Relaxed structures: P41212 MgAs4(101) on P42/mnm GeO2(100)

1 cell of MgAs4(101) on 7 of GeO2(100), with [010] along [01-1]; the film is strained by +1.2% and −3.2% in the plane and +1.1% along its normal. The learned potential PET-MAD placed the film on the substrate, for up to three pairs of terminations. DFT then relaxed up to 6 Å on each side of the interface, with the rest of the substrate held and the rest of the film rigid, and the same atoms of each slab alone.

The interface (80 As, 56 Ge, 20 Mg and 112 O atoms), relaxed in r2SCAN+rVV10:
268
Lattice="2.8753 4.3996 0 -14.3764 8.7991 0 0 0 57.6" pbc="T T F"
O -0.001 1.603 6.614
O -8.627 6.002 6.614
O -5.751 6.002 6.614
O -2.876 6.002 6.614
O -0.001 6.002 6.614
O -11.502 10.402 6.614
O -8.627 10.402 6.614
Ge -1.438 2.125 7.586
Ge -10.064 6.524 7.586
Ge -7.189 6.524 7.586
Ge -4.314 6.524 7.586
Ge -1.438 6.524 7.586
Ge -12.939 10.924 7.586
Ge -10.064 10.924 7.586
O -2.875 3.203 8.357
O 0 3.203 8.357
O -11.501 7.603 8.357
O -8.626 7.603 8.357
O -5.75 7.603 8.357
O -2.875 7.603 8.357
O -11.501 12.002 8.357
O -1.438 0.923 8.971
O -7.188 5.323 8.971
O -4.313 5.323 8.971
O -1.438 5.323 8.971
O -12.939 9.722 8.971
O -10.064 9.722 8.971
O -7.188 9.722 8.971
Ge 0 0.002 9.784
Ge -5.75 4.402 9.784
Ge -2.875 4.402 9.784
Ge 0 4.402 9.784
Ge -11.501 8.802 9.784
Ge -8.626 8.802 9.784
Ge -5.75 8.802 9.784
O -4.312 3.545 10.629
O -1.437 3.545 10.629
O 1.438 3.545 10.629
O -12.938 7.944 10.629
O -10.063 7.944 10.629
O -7.188 7.944 10.629
O -4.312 7.944 10.629
O 0 1.345 11.136
O -8.626 5.744 11.136
O -5.751 5.744 11.136
O -2.875 5.744 11.136
O 0 5.744 11.136
O -11.501 10.144 11.136
O -8.626 10.144 11.136
Ge -1.438 2.2 11.987
Ge 1.438 2.2 11.987
Ge -10.063 6.599 11.987
Ge -7.188 6.599 11.987
Ge -4.313 6.599 11.987
Ge -1.438 6.599 11.987
Ge -10.063 10.999 11.987
O -2.875 3.055 12.843
O 0 3.055 12.843
O -11.501 7.455 12.843
O -8.626 7.455 12.843
O -5.751 7.455 12.843
O -2.875 7.455 12.843
O -11.501 11.855 12.843
O -7.188 5.255 13.331
O -4.313 5.255 13.331
O -1.438 5.255 13.331
O 1.438 5.255 13.331
O -12.939 9.655 13.331
O -10.063 9.655 13.331
O -7.188 9.655 13.331
Ge 0 0 14.187
Ge -5.751 4.4 14.187
Ge -2.875 4.4 14.187
Ge 0 4.4 14.187
Ge -11.501 8.799 14.187
Ge -8.626 8.799 14.187
Ge -5.75 8.799 14.187
O -4.313 3.544 15.043
O -1.438 3.544 15.043
O 1.438 3.544 15.043
O -12.939 7.943 15.043
O -10.063 7.943 15.043
O -7.188 7.943 15.043
O -4.313 7.943 15.043
O 0 1.344 15.531
O -8.626 5.744 15.531
O -5.751 5.744 15.531
O -2.875 5.744 15.531
O 0 5.744 15.531
O -11.501 10.143 15.531
O -8.626 10.143 15.531
Ge -1.438 2.2 16.387
Ge 1.438 2.2 16.387
Ge -10.063 6.599 16.387
Ge -7.188 6.599 16.387
Ge -4.313 6.599 16.387
Ge -1.438 6.599 16.387
Ge -10.063 10.999 16.387
O -2.875 3.055 17.243
O 0 3.055 17.243
O -11.501 7.455 17.243
O -8.626 7.455 17.243
O -5.751 7.455 17.243
O -2.875 7.455 17.243
O -11.501 11.855 17.243
O -7.188 5.255 17.731
O -4.313 5.255 17.731
O -1.438 5.255 17.731
O 1.438 5.255 17.731
O -12.939 9.655 17.731
O -10.063 9.655 17.731
O -7.188 9.655 17.731
Ge 0 0 18.587
Ge -5.751 4.4 18.587
Ge -2.875 4.4 18.587
Ge 0 4.4 18.587
Ge -11.501 8.799 18.587
Ge -8.626 8.799 18.587
Ge -5.75 8.799 18.587
O -4.31 3.541 19.438
O -1.43 3.532 19.432
O -10.071 7.946 19.433
O -7.194 7.941 19.443
O -12.936 7.951 19.444
O 1.442 3.546 19.451
O -4.312 7.95 19.469
O -8.637 5.742 19.92
O -8.642 10.143 19.946
O 0.009 1.327 19.955
O -5.729 5.724 19.978
O -2.87 5.736 19.985
O -0.013 5.72 19.96
O -11.496 10.141 19.955
Ge -10.069 6.609 20.743
Ge -1.435 2.175 20.759
Ge 1.44 2.206 20.791
Ge -7.19 6.544 20.781
Ge -1.452 6.636 20.809
Ge -10.069 11.028 20.774
Ge -4.284 6.618 20.862
O -2.836 3.104 21.574
O -0.002 3.103 21.627
O -11.489 7.517 21.626
O -8.647 7.512 21.58
O -5.801 7.469 21.614
O -11.494 11.918 21.623
O -2.843 7.53 21.706
O -7.199 9.781 22.132
O -1.422 0.991 22.224
O -1.389 5.366 22.242
O -12.935 9.808 22.227
O -10.081 9.802 22.214
O -4.26 5.348 22.27
O -7.281 5.39 22.253
Ge -8.636 8.787 22.836
Ge -2.838 4.341 22.875
Ge -5.778 8.71 22.941
Ge 0.041 4.308 22.993
Ge -11.515 8.74 22.989
Ge -11.49 13.127 23.003
Ge -5.748 4.41 23.294
O -4.439 7.925 23.834
O -4.026 3.561 23.994
O -1.437 3.794 24.026
O 1.455 3.788 23.996
O -12.919 8.176 23.961
O -10.003 8.226 23.987
O -7.313 8.338 23.987
As -5.923 6.037 25.216
Mg -2.667 3.223 25.577
Mg -9.058 8.581 25.801
As -4.48 8.769 26.428
As -10.36 10.842 26.381
As -4.307 4.984 26.785
As -12.654 10.157 26.888
As -6.764 9.028 27.259
As 0.866 3.551 27.533
As -2.468 6.247 27.849
As -9.987 6.955 27.804
As -1.353 2.688 27.989
As -6.17 5.295 28.315
As -9.456 11.205 28.572
As -12.676 9.159 29.119
As -2.289 4.4 29.506
As -3.496 7.639 29.512
Mg -6.222 7.721 29.592
Mg 1.926 4.907 29.773
As -8.918 7.602 29.889
As -0.537 5.504 30.843
Mg -10.494 9.59 30.763
As -6.253 9.968 31.185
Mg -4.541 3.559 31.339
As -5.565 6.027 31.606
As -11.873 11.716 31.608
As 0.245 2.24 32.228
As -8.314 9.999 32.486
As -0.613 4.391 33.045
As -7.545 6.236 32.977
As -3.884 7.054 33.031
As -11.44 7.941 32.964
As -2.864 3.588 33.49
As -10.901 12.123 33.785
As 0.249 1.224 34.422
As -4.922 8.716 34.427
Mg -7.64 8.554 34.673
As -3.79 5.377 34.831
As -10.355 8.5 35.066
Mg -2.35 1.575 35.214
Mg -11.925 10.498 35.964
As -2.022 6.476 36.08
As -7.749 10.884 36.351
Mg -6.037 4.474 36.505
As 1.008 3.832 36.775
As -7.061 6.943 36.772
As -1.251 3.156 37.395
As -9.811 10.915 37.653
As -9.041 7.152 38.144
As -12.937 8.857 38.13
As -2.109 5.307 38.211
As -5.38 7.97 38.197
As -4.361 4.504 38.656
As 1.979 4.24 38.951
As -1.248 2.14 39.588
As -6.418 9.632 39.593
Mg -9.136 9.47 39.839
As -5.286 6.293 39.998
As -11.851 9.416 40.232
Mg -3.846 2.49 40.381
Mg 0.956 2.614 41.13
As -3.518 7.392 41.246
As -9.245 11.8 41.518
Mg -7.533 5.39 41.672
As -0.489 4.748 41.941
As -8.558 7.858 41.939
As -2.747 4.071 42.561
As -11.307 11.831 42.819
As -0.056 0.973 43.297
As -10.537 8.067 43.31
As -3.606 6.223 43.378
As -6.876 8.886 43.364
As -5.857 5.42 43.823
As 0.483 5.156 44.118
As -2.744 3.056 44.755
As -7.914 10.547 44.76
Mg -10.632 10.386 45.006
As -6.783 7.208 45.164
As -13.347 10.331 45.398
Mg -5.344 3.344 45.55
Mg -0.661 3.45 46.362
As -5.056 8.261 46.511
As -10.737 12.708 46.615
Mg -9.07 6.359 46.783
As -1.93 5.657 47.167
As -9.967 8.866 47.158
As -4.143 4.763 47.69
As 1.525 4.156 47.792
As -12.037 8.992 48.402
As -5.13 6.811 48.477
As -8.302 10.047 48.517
As -1.364 2.004 48.594
As -7.545 6.63 49.032
As -0.767 6.011 49.333
Mg -11.73 11.373 49.403
As -3.99 3.95 49.974
As -9.219 11.662 50.081
Mg -3.671 8.141 50.182
As -7.619 8.662 50.422
As -8.355 5.329 51.025

The strained slab of P41212 MgAs4(101) alone (80 As and 20 Mg atoms), relaxed in r2SCAN+rVV10:
100
Lattice="2.8753 4.3996 0 -14.3764 8.7991 0 0 0 40.32" pbc="T T F"
As -7.317 7.778 7.311
As -7.343 5.39 7.911
Mg -9.593 8.672 8.125
As -3.912 5.199 8.28
As -10.484 11.064 8.328
Mg -3.084 2.764 8.943
As -12.748 10.297 8.951
As -6.391 8.985 9.248
As 0.912 3.724 9.686
As -5.782 5.42 9.797
As -10.181 6.803 9.848
As -2.364 6.058 9.919
As -1.108 2.7 10.536
As -9.636 11.186 10.596
As -12.598 9.151 11.14
As -3.34 7.855 11.175
Mg -6.035 7.583 11.54
As -2.226 4.426 11.772
As -8.857 7.488 11.777
Mg 2.021 4.855 11.932
Mg -10.447 9.504 12.757
As -0.454 5.558 12.949
As -6.223 9.911 13.176
Mg -4.51 3.501 13.329
As -5.535 5.969 13.597
As -11.842 11.658 13.599
As 0.276 2.182 14.219
As -8.284 9.942 14.477
As -0.583 4.334 15.036
As -7.514 6.179 14.968
As -3.853 6.997 15.022
As -11.41 7.883 14.955
As -2.834 3.531 15.48
As -10.87 12.066 15.776
As 0.279 1.167 16.413
As -4.892 8.659 16.418
Mg -7.61 8.497 16.664
As -3.76 5.319 16.822
As -10.324 8.443 17.056
Mg -2.319 1.517 17.205
Mg -11.894 10.44 17.955
As -1.992 6.419 18.071
As -7.719 10.827 18.342
Mg -6.006 4.417 18.496
As 1.038 3.775 18.766
As -7.031 6.885 18.763
As -1.221 3.098 19.386
As -9.78 10.858 19.644
As -9.011 7.094 20.134
As -12.906 8.799 20.121
As -2.079 5.25 20.202
As -5.349 7.913 20.188
As -4.33 4.446 20.647
As 2.01 4.183 20.942
As -1.217 2.083 21.579
As -6.388 9.574 21.584
Mg -9.106 9.412 21.83
As -5.256 6.235 21.988
As -11.82 9.358 22.223
Mg -3.816 2.433 22.372
Mg 0.986 2.557 23.121
As -3.488 7.335 23.237
As -9.215 11.742 23.509
Mg -7.503 5.332 23.662
As -0.458 4.69 23.932
As -8.527 7.801 23.93
As -2.717 4.014 24.552
As -11.276 11.773 24.81
As -0.026 0.916 25.288
As -10.507 8.01 25.301
As -3.575 6.165 25.369
As -6.846 8.828 25.354
As -5.826 5.362 25.813
As 0.514 5.098 26.109
As -2.713 2.998 26.745
As -7.884 10.49 26.751
Mg -10.602 10.328 26.997
As -6.752 7.151 27.155
As -13.316 10.274 27.389
Mg -5.314 3.287 27.54
Mg -0.63 3.392 28.353
As -5.025 8.203 28.502
As -10.706 12.65 28.606
Mg -9.04 6.302 28.774
As -9.937 8.808 29.149
As -1.899 5.599 29.157
As -4.113 4.705 29.681
As 1.556 4.099 29.783
As -12.007 8.935 30.393
As -5.1 6.754 30.468
As -8.271 9.989 30.508
As -1.334 1.946 30.584
As -7.514 6.573 31.023
As -0.736 5.954 31.324
Mg -11.699 11.315 31.393
As -3.96 3.892 31.965
As -9.188 11.605 32.071
Mg -3.64 8.084 32.173
As -7.588 8.605 32.413
As -8.325 5.271 33.016

The strained slab of P41212 MgAs4(101) alone (80 As and 20 Mg atoms), relaxed in r2SCAN+rVV10:
100
Lattice="2.8753 4.3996 0 -14.3764 8.7991 0 0 0 40.32" pbc="T T F"
As 0.233 1.658 6.433
Mg -11.67 10.649 7.183
Mg -0.877 3.503 7.982
As -14.025 8.671 8.013
As -2.336 5.781 8.38
As -10.411 8.706 8.448
As -4.611 5.059 8.995
As 1.271 4.04 9.43
As -12.358 9.079 9.844
As -8.703 9.879 9.789
As -1.955 1.941 9.925
As -7.696 6.489 10.145
As -5.454 6.997 10.257
As -1.421 6.082 10.591
As -4.631 4.021 11.216
As -9.75 11.512 11.237
Mg -12.439 11.365 11.53
As -8.629 8.22 11.629
As -0.818 2.555 11.958
Mg -7.153 4.422 12.079
Mg -2.429 4.508 12.801
As -6.856 9.308 12.893
As 1.795 4.911 13.192
Mg -10.869 7.3 13.346
As -3.825 6.658 13.616
As -11.894 9.768 13.613
As -6.084 5.981 14.236
As -0.267 4.942 14.494
As 0.503 1.178 14.985
As -3.393 2.883 14.971
As -10.212 10.796 15.038
As -6.942 8.133 15.052
As -9.193 7.329 15.497
As -2.853 7.066 15.792
As -6.08 4.966 16.429
As -11.251 12.457 16.434
Mg 0.408 3.497 16.68
As -10.119 9.118 16.838
As -2.307 3.442 17.073
Mg -8.679 5.316 17.222
Mg -3.877 5.44 17.972
As -8.351 10.218 18.087
As 0.298 5.826 18.359
Mg -12.365 8.216 18.512
As 0.986 1.885 18.78
As -5.321 7.574 18.782
As -7.58 6.897 19.402
As -1.763 5.857 19.66
As -4.889 3.799 20.138
As -0.993 2.094 20.151
As -8.438 9.048 20.219
As -11.709 11.711 20.205
As -10.689 8.245 20.663
As -4.349 7.981 20.959
As 1.63 4.574 21.601
As -7.576 5.881 21.596
Mg -1.089 4.412 21.847
As -11.615 10.034 22.005
As -3.803 4.358 22.239
Mg -10.175 6.232 22.388
Mg -5.373 6.356 23.138
As -9.847 11.133 23.254
As -1.198 6.742 23.525
Mg -13.862 9.131 23.679
As -0.51 2.801 23.946
As -6.817 8.489 23.949
As -9.076 7.813 24.569
As -3.259 6.773 24.827
As -2.49 3.01 25.317
As -6.385 4.714 25.304
As 1.172 3.828 25.371
As -9.934 9.964 25.385
As -12.185 9.161 25.83
As -5.845 8.897 26.125
As 0.133 5.49 26.767
As -9.072 6.797 26.762
Mg -2.585 5.328 27.013
As 1.265 2.151 27.172
As -5.299 5.274 27.406
Mg -8.78 11.495 27.562
Mg -6.912 7.253 28.317
As -11.337 12.086 28.32
As -2.706 7.669 28.721
Mg -1.026 1.304 28.819
As -2.024 3.769 29.154
As -8.335 9.35 29.163
As -10.595 8.642 29.712
As -4.763 7.803 29.986
As -7.902 5.678 30.394
As -11.438 10.818 30.362
As -4.02 4.043 30.518
As -0.303 4.828 30.498
As 0.705 1.339 30.852
As -7.277 9.825 31.321
As -1.397 6.458 31.926
As -10.582 7.736 31.955
As 0.098 3.162 32.311
Mg -10.386 12.371 32.258
Mg -1.941 1.736 33.107
As 1.841 3.832 33.796

The interface (80 As, 56 Ge, 20 Mg and 112 O atoms), relaxed in r2SCAN+rVV10:
268
Lattice="2.8753 4.3996 0 -14.3764 8.7991 0 0 0 57.6" pbc="T T F"
O -0.001 1.603 6.705
O -8.627 6.002 6.705
O -5.751 6.002 6.705
O -2.876 6.002 6.705
O -0.001 6.002 6.705
O -11.502 10.402 6.705
O -8.627 10.402 6.705
Ge -1.438 2.125 7.677
Ge -10.064 6.524 7.677
Ge -7.189 6.524 7.677
Ge -4.314 6.524 7.677
Ge -1.438 6.524 7.677
Ge -12.939 10.924 7.677
Ge -10.064 10.924 7.677
O -2.875 3.203 8.447
O 0 3.203 8.447
O -11.501 7.603 8.447
O -8.626 7.603 8.447
O -5.75 7.603 8.447
O -2.875 7.603 8.447
O -11.501 12.002 8.447
O -1.438 0.923 9.062
O -7.188 5.323 9.062
O -4.313 5.323 9.062
O -1.438 5.323 9.062
O -12.939 9.722 9.062
O -10.064 9.722 9.062
O -7.188 9.722 9.062
Ge 0 0.002 9.875
Ge -5.75 4.402 9.875
Ge -2.875 4.402 9.875
Ge 0 4.402 9.875
Ge -11.501 8.802 9.875
Ge -8.626 8.802 9.875
Ge -5.75 8.802 9.875
O -4.312 3.545 10.72
O -1.437 3.545 10.72
O 1.438 3.545 10.72
O -12.938 7.944 10.72
O -10.063 7.944 10.72
O -7.188 7.944 10.72
O -4.312 7.944 10.72
O 0 1.345 11.227
O -8.626 5.744 11.227
O -5.751 5.744 11.227
O -2.875 5.744 11.227
O 0 5.744 11.227
O -11.501 10.144 11.227
O -8.626 10.144 11.227
Ge -1.438 2.2 12.078
Ge 1.438 2.2 12.078
Ge -10.063 6.599 12.078
Ge -7.188 6.599 12.078
Ge -4.313 6.599 12.078
Ge -1.438 6.599 12.078
Ge -10.063 10.999 12.078
O -2.875 3.055 12.934
O 0 3.055 12.934
O -11.501 7.455 12.934
O -8.626 7.455 12.934
O -5.751 7.455 12.934
O -2.875 7.455 12.934
O -11.501 11.855 12.934
O -7.188 5.255 13.422
O -4.313 5.255 13.422
O -1.438 5.255 13.422
O 1.438 5.255 13.422
O -12.939 9.655 13.422
O -10.063 9.655 13.422
O -7.188 9.655 13.422
Ge 0 0 14.278
Ge -5.751 4.4 14.278
Ge -2.875 4.4 14.278
Ge 0 4.4 14.278
Ge -11.501 8.799 14.278
Ge -8.626 8.799 14.278
Ge -5.75 8.799 14.278
O -4.313 3.544 15.134
O -1.438 3.544 15.134
O 1.438 3.544 15.134
O -12.939 7.943 15.134
O -10.063 7.943 15.134
O -7.188 7.943 15.134
O -4.313 7.943 15.134
O 0 1.344 15.622
O -8.626 5.744 15.622
O -5.751 5.744 15.622
O -2.875 5.744 15.622
O 0 5.744 15.622
O -11.501 10.143 15.622
O -8.626 10.143 15.622
Ge -1.438 2.2 16.478
Ge 1.438 2.2 16.478
Ge -10.063 6.599 16.478
Ge -7.188 6.599 16.478
Ge -4.313 6.599 16.478
Ge -1.438 6.599 16.478
Ge -10.063 10.999 16.478
O -2.875 3.055 17.334
O 0 3.055 17.334
O -11.501 7.455 17.334
O -8.626 7.455 17.334
O -5.751 7.455 17.334
O -2.875 7.455 17.334
O -11.501 11.855 17.334
O -7.188 5.255 17.822
O -4.313 5.255 17.822
O -1.438 5.255 17.822
O 1.438 5.255 17.822
O -12.939 9.655 17.822
O -10.063 9.655 17.822
O -7.188 9.655 17.822
Ge 0 0 18.678
Ge -5.751 4.4 18.678
Ge -2.875 4.4 18.678
Ge 0 4.4 18.678
Ge -11.501 8.799 18.678
Ge -8.626 8.799 18.678
Ge -5.75 8.799 18.678
O -4.313 3.546 19.532
O -1.434 3.552 19.543
O 1.434 3.551 19.546
O -12.936 7.938 19.529
O -10.066 7.932 19.527
O -7.188 7.927 19.525
O -4.309 7.945 19.533
O -5.741 5.731 20.045
O 0.012 5.746 20.039
O 0.014 1.349 20.065
O -8.638 5.71 20.062
O -2.87 5.737 20.055
O -11.504 10.14 20.053
O -8.623 10.122 20.061
Ge -1.419 2.195 20.89
Ge 1.446 2.22 20.916
Ge -10.073 6.603 20.882
Ge -7.189 6.588 20.865
Ge -4.306 6.62 20.865
Ge -1.422 6.611 20.858
Ge -10.073 11.007 20.887
O -2.865 3.126 21.689
O -11.498 7.504 21.713
O -8.628 7.507 21.687
O -5.744 7.512 21.685
O -2.856 7.516 21.741
O -11.49 11.941 21.712
O -0.012 3.133 21.764
O -7.185 5.39 22.316
O -4.309 5.409 22.312
O -1.407 5.409 22.293
O -12.927 9.804 22.341
O -10.075 9.793 22.327
O -1.434 1.023 22.35
O -7.194 9.786 22.38
Ge -2.861 4.413 22.937
Ge -8.659 8.729 23.043
Ge -5.736 8.711 23.047
Ge -5.755 4.34 23.119
Ge 0.029 4.362 23.148
Ge -11.499 8.705 23.109
Ge -11.465 13.143 23.118
O -7.191 8.004 23.964
O -10.039 8.128 24.046
O -4.224 3.81 24.076
O 1.477 3.757 24.054
O -1.558 3.948 24.148
O -12.915 8.145 24.065
O -4.33 8.181 24.091
Mg -7.41 7.179 25.745
Mg -3.052 3.88 25.765
As 0.539 2.083 26.053
As 0.145 5.767 26.386
As -5.089 5.887 26.413
As -8.369 9.526 26.529
As -11.686 11.041 27.017
As -6.078 9.878 27.087
As -11.503 8.698 27.746
As -1.623 5.035 27.83
As -0.858 1.416 27.896
As -5.082 7.769 28.011
As -5.784 4.369 28.332
As -9.229 8.943 28.695
As -8.756 6.61 29.25
As -0.679 3.421 29.337
Mg 2.033 3.571 29.458
As -1.765 6.823 29.522
As -12.54 8.137 29.876
Mg -6.177 6.279 30.152
Mg -8.102 10.538 30.772
As -3.548 5.811 30.857
As -12.253 10.144 31.183
Mg -2.464 3.356 31.336
As -1.44 0.887 31.604
As -6.634 8.397 31.606
As -7.25 4.674 32.226
As -10.192 10.114 32.484
As -0.246 4.259 33.028
As -3.517 6.922 33.043
As -9.941 7.772 32.962
As -13.837 9.477 32.975
As -4.141 3.326 33.487
As -7.605 7.989 33.782
As 0.792 2.598 34.424
As -7.254 5.69 34.419
Mg -10.866 11.559 34.67
As -0.34 5.937 34.829
As -11.027 7.213 35.063
Mg -4.655 5.339 35.212
Mg -6.581 9.615 35.962
As -2.108 4.838 36.077
As -10.757 9.229 36.349
Mg -0.968 2.44 36.503
As -5.137 7.481 36.773
As -14.32 8.771 36.77
As -5.754 3.759 37.392
As -8.696 9.198 37.651
As -8.445 6.857 38.128
As -12.34 8.562 38.141
As 1.25 3.344 38.195
As -2.02 6.007 38.209
As -2.645 2.41 38.654
As -6.109 7.074 38.949
As -5.757 4.774 39.586
As -12.088 10.481 39.591
Mg -9.37 10.643 39.837
As 1.157 5.021 39.995
As -9.531 6.298 40.23
Mg -3.159 4.424 40.378
Mg -5.085 8.7 41.128
As -0.612 3.922 41.244
As -9.261 8.313 41.516
Mg 0.528 1.524 41.669
As -3.641 6.566 41.939
As -12.824 7.855 41.936
As -4.258 2.843 42.559
As -7.2 8.282 42.817
As -6.949 5.941 43.294
As -10.844 7.646 43.308
As -0.524 5.091 43.376
As -11.63 11.227 43.361
As -1.148 1.495 43.82
As -4.613 6.158 44.115
As -4.261 3.858 44.752
As -10.592 9.565 44.757
Mg -7.874 9.727 45.003
As 2.653 4.105 45.162
As -8.035 5.382 45.396
Mg -1.669 3.45 45.587
Mg -3.55 7.785 46.263
As 0.905 2.974 46.441
As -7.771 7.438 46.587
Mg -12.288 9.434 46.898
As -2.209 5.601 47.087
As -11.259 6.963 47.131
As -2.842 1.88 47.782
As -5.687 7.321 47.759
As -5.726 5.03 48.518
As -9.238 6.835 48.468
As -10.063 10.261 48.521
As 0.826 4.094 48.591
As 0.108 0.71 49.093
As -3.335 5.124 49.186
As -12.62 8.034 49.631
Mg -6.262 8.842 49.783
As -2.815 2.905 49.992
As -8.992 8.678 50.025
Mg -2.537 7.256 50.528
As -6.74 5.017 50.75

The strained slab of P41212 MgAs4(101) alone (80 As and 20 Mg atoms), relaxed in r2SCAN+rVV10:
100
Lattice="2.8753 4.3996 0 -14.3764 8.7991 0 0 0 38.4" pbc="T T F"
As -4.514 7.026 6.565
Mg -7.061 7.123 6.825
As -2.996 2.11 7.309
As -8.075 9.516 7.387
Mg -3.982 4.649 7.543
As 0.666 3.024 7.808
As -8.714 5.588 8.191
As -11.509 11.19 8.221
As -1.127 1.715 8.806
As -4.829 7.83 8.847
As -11.371 8.824 8.752
As -1.707 5.512 8.869
As -5.626 4.453 9.559
As -9.046 9.071 9.575
As -0.623 3.735 10.121
As -8.682 6.775 10.3
Mg 2.152 3.837 10.515
As -1.744 7.059 10.78
As -12.435 8.346 10.887
Mg -6.09 6.487 11.121
Mg -8.042 10.704 11.763
As -3.514 5.933 11.964
As -12.184 10.346 12.216
Mg -2.396 3.558 12.369
As -1.371 1.089 12.637
As -6.565 8.599 12.639
As -7.181 4.876 13.259
As -10.123 10.316 13.517
As -9.872 7.974 13.995
As -13.768 9.679 14.008
As -0.177 4.461 14.062
As -3.448 7.124 14.076
As -4.072 3.528 14.52
As -7.536 8.191 14.816
As 0.861 2.8 15.458
As -7.185 5.892 15.452
Mg -10.797 11.761 15.703
As -0.271 6.139 15.862
As -10.958 7.415 16.096
Mg -4.586 5.541 16.245
Mg -6.513 9.817 16.995
As -2.039 5.04 17.111
As -10.688 9.431 17.382
Mg -0.899 2.642 17.536
As -5.069 7.684 17.806
As -14.251 8.973 17.803
As -5.685 3.961 18.425
As -8.627 9.4 18.684
As 1.319 3.546 19.228
As -1.952 6.209 19.242
As -8.376 7.059 19.161
As -12.271 8.764 19.174
As -2.576 2.612 19.687
As -6.04 7.276 19.982
As -5.689 4.976 20.619
As -12.019 10.683 20.624
Mg -9.301 10.845 20.87
As 1.226 5.223 21.028
As -9.462 6.5 21.263
Mg -3.09 4.626 21.412
Mg -5.016 8.902 22.161
As -0.543 4.124 22.277
As -9.192 8.515 22.549
Mg 0.597 1.726 22.702
As -3.572 6.768 22.972
As -12.755 8.057 22.97
As -4.189 3.045 23.592
As -7.131 8.484 23.85
As -6.88 6.143 24.328
As -10.775 7.848 24.341
As -0.455 5.293 24.409
As -11.561 11.429 24.394
As -1.079 1.697 24.853
As -4.544 6.36 25.148
As -4.192 4.061 25.785
As -10.523 9.767 25.791
Mg -7.805 9.929 26.036
As 2.722 4.307 26.195
As -7.966 5.584 26.429
Mg -1.6 3.652 26.62
Mg -3.481 7.987 27.297
As 0.974 3.176 27.474
As -7.702 7.64 27.62
Mg -12.219 9.636 27.932
As -2.14 5.803 28.12
As -11.19 7.165 28.164
As -2.773 2.082 28.815
As -5.618 7.523 28.792
As -9.169 7.037 29.501
As 0.895 4.296 29.624
As -5.657 5.232 29.552
As -9.994 10.463 29.554
As 0.177 0.912 30.127
As -3.266 5.326 30.219
As -12.551 8.236 30.664
Mg -6.193 9.044 30.816
As -2.746 3.107 31.026
As -8.923 8.88 31.058
Mg -2.468 7.458 31.561
As -6.671 5.219 31.783
